Relaxed structures: HgPo

The amount of Cd in HgPo was varied, by putting it in place of one Hg atom in cells of 54, 24 and 12 atoms. In each cell the atoms and the lattice relaxed.

HgPo (P3121), relaxed in HSE06 (our DFT code):
{"group": "P3_121", "cell": {"a": 4.797, "c": 10.489}, "sites": [["Hg", "3a", 0, 0.6705, "2/3"], ["Po", "3b", 0, 0.5222, "1/6"]]}

HgPo (P3121), relaxed in r2SCAN+SOC (our DFT code):
{"group": "P3_121", "cell": {"a": 4.782, "c": 10.573}, "sites": [["Hg", "3a", 0, 0.6741, "2/3"], ["Po", "3b", 0, 0.5362, "1/6"]]}

Cd substituting for Hg in HgPo (P3121), 3.7% Cd, relaxed in HSE06 (our DFT code):
54
Lattice="-7.2231 -4.1926 -10.4962 7.2231 -4.1926 -10.4962 0 -8.2218 10.4342" pbc="T T T"
Po -1.145 -10.321 -15.813
Hg 1.535 -11.043 -14.051
Hg -0.754 -7.046 -14.021
Hg 3.945 -6.925 -14.044
Po -0.123 -12.478 -12.283
Po -2.521 -8.333 -12.269
Po 2.279 -8.329 -12.26
Hg 1.535 -13.913 -10.516
Hg -0.802 -9.708 -10.521
Hg 4.011 -9.694 -10.522
Hg -3.279 -5.617 -10.461
Hg 1.602 -5.532 -10.491
Hg 6.469 -5.495 -10.484
Po -1.145 -14.635 -8.754
Po -3.581 -10.485 -8.771
Po 1.245 -10.508 -8.776
Po 3.643 -6.352 -8.752
Po -5.986 -6.353 -8.729
Po -1.164 -6.356 -8.748
Hg -3.223 -8.282 -7.056
Hg 4 -12.482 -7.014
Hg -0.807 -12.425 -7.044
Hg 1.583 -8.328 -7.033
Cd -5.219 -4.174 -7.004
Hg -0.828 -4.174 -7.004
Hg 3.942 -4.174 -7.004
Po -3.58 -14.412 -5.319
Po 1.237 -14.411 -5.341
Po -5.978 -10.255 -5.295
Po 3.642 -10.279 -5.299
Po -1.172 -10.247 -5.303
Po 1.256 -6.151 -5.282
Po -3.563 -6.117 -5.276
Hg -3.212 -11.069 -3.549
Hg 1.604 -11.097 -3.55
Hg 4.06 -6.919 -3.539
Hg 1.602 -2.817 -3.518
Hg -0.695 -6.919 -3.424
Po -4.944 -12.435 -1.811
Po -0.136 -12.416 -1.8
Po 4.702 -12.43 -1.801
Po -2.533 -8.285 -1.787
Po 2.337 -8.285 -1.787
Po -0.136 -4.155 -1.775
Hg -0.695 -9.652 -0.15
Hg 4.06 -9.652 -0.036
Hg 1.604 -5.474 -0.025
Po -3.563 -10.453 1.701
Po 1.256 -10.42 1.708
Po -1.172 -6.324 1.729
Hg 1.583 -8.242 3.458
Hg -0.807 -4.146 3.47
Po -1.164 -10.214 5.174
Hg -0.802 -6.862 6.947

Cd substituting for Hg in HgPo (P3121), 3.7% Cd, relaxed in PBEsol (our DFT code):
54
Lattice="-6.9205 -4.0128 -10.3633 6.9205 -4.0128 -10.3633 0 -7.9634 10.3394" pbc="T T T"
Po -1.021 -9.788 -15.591
Hg 1.462 -10.568 -13.834
Hg -0.788 -6.637 -13.831
Hg 3.775 -6.584 -13.843
Po -0.274 -12 -12.105
Po -2.568 -8.003 -12.103
Po 2.039 -7.998 -12.099
Hg 1.462 -13.433 -10.376
Hg -0.811 -9.408 -10.376
Hg 3.8 -9.402 -10.374
Hg 1.488 -5.4 -10.369
Hg -3.146 -5.441 -10.343
Po -3.339 -10.222 -8.656
Po 1.282 -10.229 -8.652
Po -1.021 -14.212 -8.62
Po -5.644 -6.231 -8.62
Po -1.026 -6.236 -8.634
Po 3.582 -6.228 -8.645
Hg -0.698 -11.966 -6.92
Hg -3.005 -7.997 -6.932
Hg 1.622 -8.003 -6.926
Cd -5.067 -4.006 -6.912
Hg -0.7 -4.006 -6.912
Hg 3.89 -4.006 -6.912
Po -3.339 -13.76 -5.202
Po 1.276 -13.757 -5.227
Po -5.638 -9.759 -5.195
Po 3.581 -9.766 -5.191
Po -1.031 -9.744 -5.195
Po -3.322 -5.783 -5.179
Po 1.279 -5.784 -5.191
Hg -3.12 -10.585 -3.473
Hg 1.486 -10.585 -3.467
Hg 6.109 -10.58 -3.471
Hg 3.815 -6.568 -3.474
Hg 1.488 -2.612 -3.454
Hg -0.754 -6.612 -3.401
Po -4.881 -11.989 -1.748
Po -0.287 -11.978 -1.749
Po 4.353 -11.984 -1.744
Po -2.594 -7.988 -1.742
Po 2.072 -7.988 -1.742
Po -0.287 -3.997 -1.735
Hg -0.754 -9.363 -0.083
Hg 3.815 -9.407 -0.009
Hg 1.486 -5.39 -0.017
Hg -0.788 -1.375 0.008
Po -3.322 -10.192 1.695
Po 1.279 -10.191 1.707
Po -1.031 -6.231 1.712
Hg -3.005 -7.978 3.448
Hg 1.622 -7.972 3.443
Hg -0.698 -4.009 3.436
Po -1.026 -9.739 5.15

Cd substituting for Hg in HgPo (P3121), 3.7% Cd, relaxed in r2SCAN (our DFT code):
54
Lattice="-7.1534 -4.1453 -10.5694 7.1534 -4.1453 -10.5694 0 -8.1601 10.5194" pbc="T T T"
Po -1.116 -10.187 -15.917
Hg 1.531 -10.935 -14.139
Hg -0.756 -6.959 -14.115
Hg 3.916 -6.848 -14.137
Po -0.151 -12.356 -12.362
Po -2.532 -8.252 -12.35
Po 2.226 -8.244 -12.344
Hg 1.531 -13.777 -10.584
Hg -0.796 -9.615 -10.592
Hg 3.972 -9.604 -10.59
Hg 1.584 -5.481 -10.566
Hg 6.397 -5.448 -10.558
Hg -3.237 -5.558 -10.537
Po -1.116 -14.526 -8.807
Po -3.526 -10.412 -8.835
Po 1.256 -10.432 -8.836
Po -5.906 -6.311 -8.791
Po -1.13 -6.324 -8.81
Po 3.629 -6.317 -8.812
Hg 3.963 -12.354 -7.059
Hg -0.801 -12.307 -7.079
Hg -3.191 -8.213 -7.095
Hg 1.577 -8.247 -7.074
Cd -5.18 -4.131 -7.052
Hg -0.813 -4.131 -7.052
Hg 3.909 -4.131 -7.052
Po 1.247 -14.256 -5.363
Po -3.525 -14.25 -5.341
Po 3.627 -10.156 -5.319
Po -5.897 -10.135 -5.318
Po -1.144 -10.125 -5.324
Po 1.258 -6.065 -5.308
Po -3.509 -6.035 -5.307
Hg -3.182 -10.963 -3.564
Hg 1.583 -10.982 -3.565
Hg 4.009 -6.849 -3.556
Hg 1.584 -2.78 -3.538
Hg -0.706 -6.863 -3.446
Po -4.928 -12.324 -1.809
Po -0.173 -12.304 -1.799
Po 4.621 -12.315 -1.804
Po -2.553 -8.211 -1.792
Po 2.28 -8.211 -1.792
Po -0.173 -4.118 -1.785
Hg -0.706 -9.559 -0.138
Hg 4.009 -9.573 -0.028
Hg 1.583 -5.44 -0.019
Po -3.509 -10.387 1.723
Po 1.258 -10.357 1.724
Po -1.144 -6.297 1.74
Hg 1.577 -8.175 3.49
Hg -0.801 -4.115 3.495
Po -1.13 -10.098 5.225
Hg -0.796 -6.807 7.008

Cd substituting for Hg in HgPo (P3121), 8.33% Cd, relaxed in HSE06 (our DFT code):
24
Lattice="4.8436 -8.2172 -0.0919 4.8436 8.2172 0.0919 0 0.1215 10.4999" pbc="T T T"
Hg 6.347 -5.543 0
Hg 3.96 -1.438 -0.001
Hg 4.109 6.941 0.096
Po 6.069 -2.121 1.735
Po 3.65 1.958 1.771
Po 8.507 1.978 1.82
Po 6.069 6.069 1.87
Hg 4.06 -4.005 3.411
Cd 2.005 0.04 3.5
Hg 6.318 0.04 3.5
Hg 4.06 4.086 3.589
Po 6.069 -5.988 5.13
Po 3.65 -1.877 5.229
Po 8.507 -1.897 5.179
Po 6.069 2.202 5.265
Hg 4.109 -6.86 6.903
Hg 3.96 1.519 7.001
Hg 6.347 5.624 7
Hg 6.595 -2.721 7.055
Po 4.723 -3.978 8.714
Po 2.266 0.101 8.75
Po 7.167 0.101 8.75
Po 4.723 4.181 8.786
Hg 6.595 2.923 10.444

Cd substituting for Hg in HgPo (P3121), 8.33% Cd, relaxed in PBEsol (our DFT code):
24
Lattice="4.6209 -7.9866 -0.0381 4.6209 7.9866 0.0381 0 0.0495 10.397" pbc="T T T"
Hg 6.074 -5.425 -0.014
Hg 3.774 -1.436 0.01
Hg 3.842 6.636 0.032
Po 5.895 -2.201 1.728
Po 3.589 1.796 1.73
Po 8.196 1.79 1.766
Po 5.876 5.783 1.79
Hg 3.911 -3.951 3.424
Cd 1.864 0.017 3.466
Hg 6.158 0.017 3.466
Hg 3.911 3.984 3.508
Po 5.876 -5.75 5.142
Po 3.589 -1.763 5.202
Po 8.196 -1.757 5.165
Po 5.895 2.234 5.203
Hg 3.842 -6.603 6.899
Hg 3.774 1.469 6.921
Hg 6.074 5.458 6.946
Hg 6.196 -2.605 6.974
Po 4.35 -3.943 8.648
Po 2.046 0.041 8.664
Po 6.668 0.041 8.664
Po 4.35 4.026 8.681
Hg 6.196 2.687 10.354

Cd substituting for Hg in HgPo (P3121), 8.33% Cd, relaxed in r2SCAN (our DFT code):
24
Lattice="4.8058 -8.1749 -0.0902 4.8058 8.1749 0.0902 0 0.1175 10.597" pbc="T T T"
Hg 6.324 -5.482 -0.004
Hg 3.955 -1.398 0.003
Hg 4.079 6.925 0.092
Po 6.042 -2.133 1.754
Po 3.638 1.935 1.794
Po 8.447 1.947 1.83
Po 6.028 6.025 1.885
Hg 3.981 -3.996 3.442
Cd 1.959 0.039 3.532
Hg 6.255 0.039 3.532
Hg 3.981 4.074 3.623
Po 6.028 -5.947 5.179
Po 8.447 -1.868 5.235
Po 3.638 -1.857 5.271
Po 6.042 2.212 5.31
Hg 4.079 -6.846 6.972
Hg 6.543 -2.73 7.109
Hg 3.955 1.477 7.062
Hg 6.324 5.561 7.069
Po 4.665 -3.964 8.795
Po 2.243 0.098 8.831
Po 7.089 0.098 8.831
Po 4.665 4.16 8.867
Hg 6.543 2.926 10.553

Cd substituting for Hg in HgPo (P3121), 8.33% Cd, relaxed in LDA (CP2K) (doubtful):
24
Lattice="4.4728 -7.7546 -0.0252 4.4728 7.7546 0.0252 0 0.0302 10.4266" pbc="T T T"
Hg 3.697 -1.327 0.006
Po 3.552 -6.135 1.735
Po 5.777 -2.259 1.741
Po 3.539 1.61 1.747
Po 5.764 5.496 1.759
Hg 3.737 -3.861 3.464
Cd 1.638 0.01 3.476
Hg 5.985 0.01 3.476
Hg 3.737 3.881 3.487
Po 5.764 -5.476 5.192
Po 3.539 -1.59 5.204
Po 5.777 2.279 5.21
Po 3.552 6.155 5.216
Hg 3.697 1.347 6.945
Hg 5.985 -2.548 6.966
Hg 8.182 1.333 6.959
Hg 5.942 5.218 6.97
Po 4.081 -3.84 8.682
Po 1.846 0.025 8.689
Po 6.312 0.025 8.689
Po 4.081 3.89 8.696
Hg 5.942 -5.168 10.407
Hg 8.182 -1.282 10.419
Hg 5.985 2.599 10.411

Cd substituting for Hg in HgPo (P3121), 16.7% Cd, relaxed in HSE06 (our DFT code):
12
Lattice="2.4452 -4.0881 -0.0869 2.4452 4.0881 0.0869 0 0.4587 21.0621" pbc="T T T"
Po 3.64 1.945 1.863
Cd 1.915 0.076 3.51
Po 3.64 -1.792 5.158
Hg 1.66 -2.536 6.978
Po 2.316 0.3 8.806
Hg 4.082 -1.047 10.516
Po 3.668 2.245 12.354
Hg 1.584 0.306 14.041
Po 3.668 -1.633 15.728
Hg 4.082 1.659 17.567
Po 2.316 0.312 19.277
Hg 1.66 3.148 21.105

Cd substituting for Hg in HgPo (P3121), 16.7% Cd, relaxed in PBEsol (our DFT code):
12
Lattice="2.3082 -3.9924 -0.0431 2.3082 3.9924 0.0431 0 0.2242 20.8434" pbc="T T T"
Po 3.561 1.786 1.795
Cd 1.769 0.037 3.474
Po 3.561 -1.711 5.153
Hg 1.523 -2.456 6.959
Po 2.028 0.178 8.705
Hg 3.796 -1.235 10.413
Po 1.266 -2.052 12.146
Hg 1.58 0.149 13.896
Po 1.266 2.351 15.646
Hg 3.796 1.534 17.378
Po 2.028 0.121 19.087
Hg 1.523 2.755 20.832

Cd substituting for Hg in HgPo (P3121), 16.7% Cd, relaxed in r2SCAN (our DFT code):
12
Lattice="2.4117 -4.0665 -0.0807 2.4117 4.0665 0.0807 0 0.4198 21.2755" pbc="T T T"
Po 3.614 1.909 1.879
Cd 1.868 0.07 3.546
Po 3.614 -1.769 5.213
Hg 1.645 -2.538 7.056
Po 2.254 0.289 8.892
Hg 4.03 -1.041 10.623
Po 3.643 2.193 12.469
Hg 1.526 0.28 14.184
Po 3.643 -1.634 15.898
Hg 4.03 1.601 17.744
Po 2.254 0.271 19.475
Hg 1.645 3.097 21.311

Cd substituting for Hg in HgPo (P3121), 16.7% Cd, relaxed in r2SCAN+SOC (our DFT code):
12
Lattice="2.416 -4.0774 -0.0668 2.416 4.0774 0.0668 0 0.3498 21.2669" pbc="T T T"
Po 3.65 1.881 1.854
Cd 1.882 0.058 3.544
Po 3.65 -1.765 5.235
Hg 1.637 -2.561 7.071
Po 2.213 0.237 8.885
Hg 4.025 -1.108 10.624
Po 3.674 2.112 12.453
Hg 1.544 0.233 14.178
Po 3.674 -1.646 15.903
Hg 4.025 1.574 17.732
Po 2.213 0.229 19.471
Hg 1.637 3.027 21.285

Cd substituting for Hg in HgPo (P3121), 16.7% Cd, relaxed in LDA (CP2K) (doubtful):
12
Lattice="2.2379 -3.8805 -0.0268 2.2379 3.8805 0.0268 0 0.1296 20.9021" pbc="T T T"
Po 3.516 1.628 1.781
Cd 1.617 0.022 3.484
Po 3.516 -1.585 5.187
Hg 1.483 -2.476 6.977
Po 1.848 0.109 8.725
Hg 3.711 -1.226 10.443
Po 1.305 -2.167 12.184
Hg 1.511 0.086 13.935
Po 1.305 2.34 15.685
Hg 3.711 1.399 17.426
Po 1.848 0.064 19.145
Hg 1.483 2.648 20.892
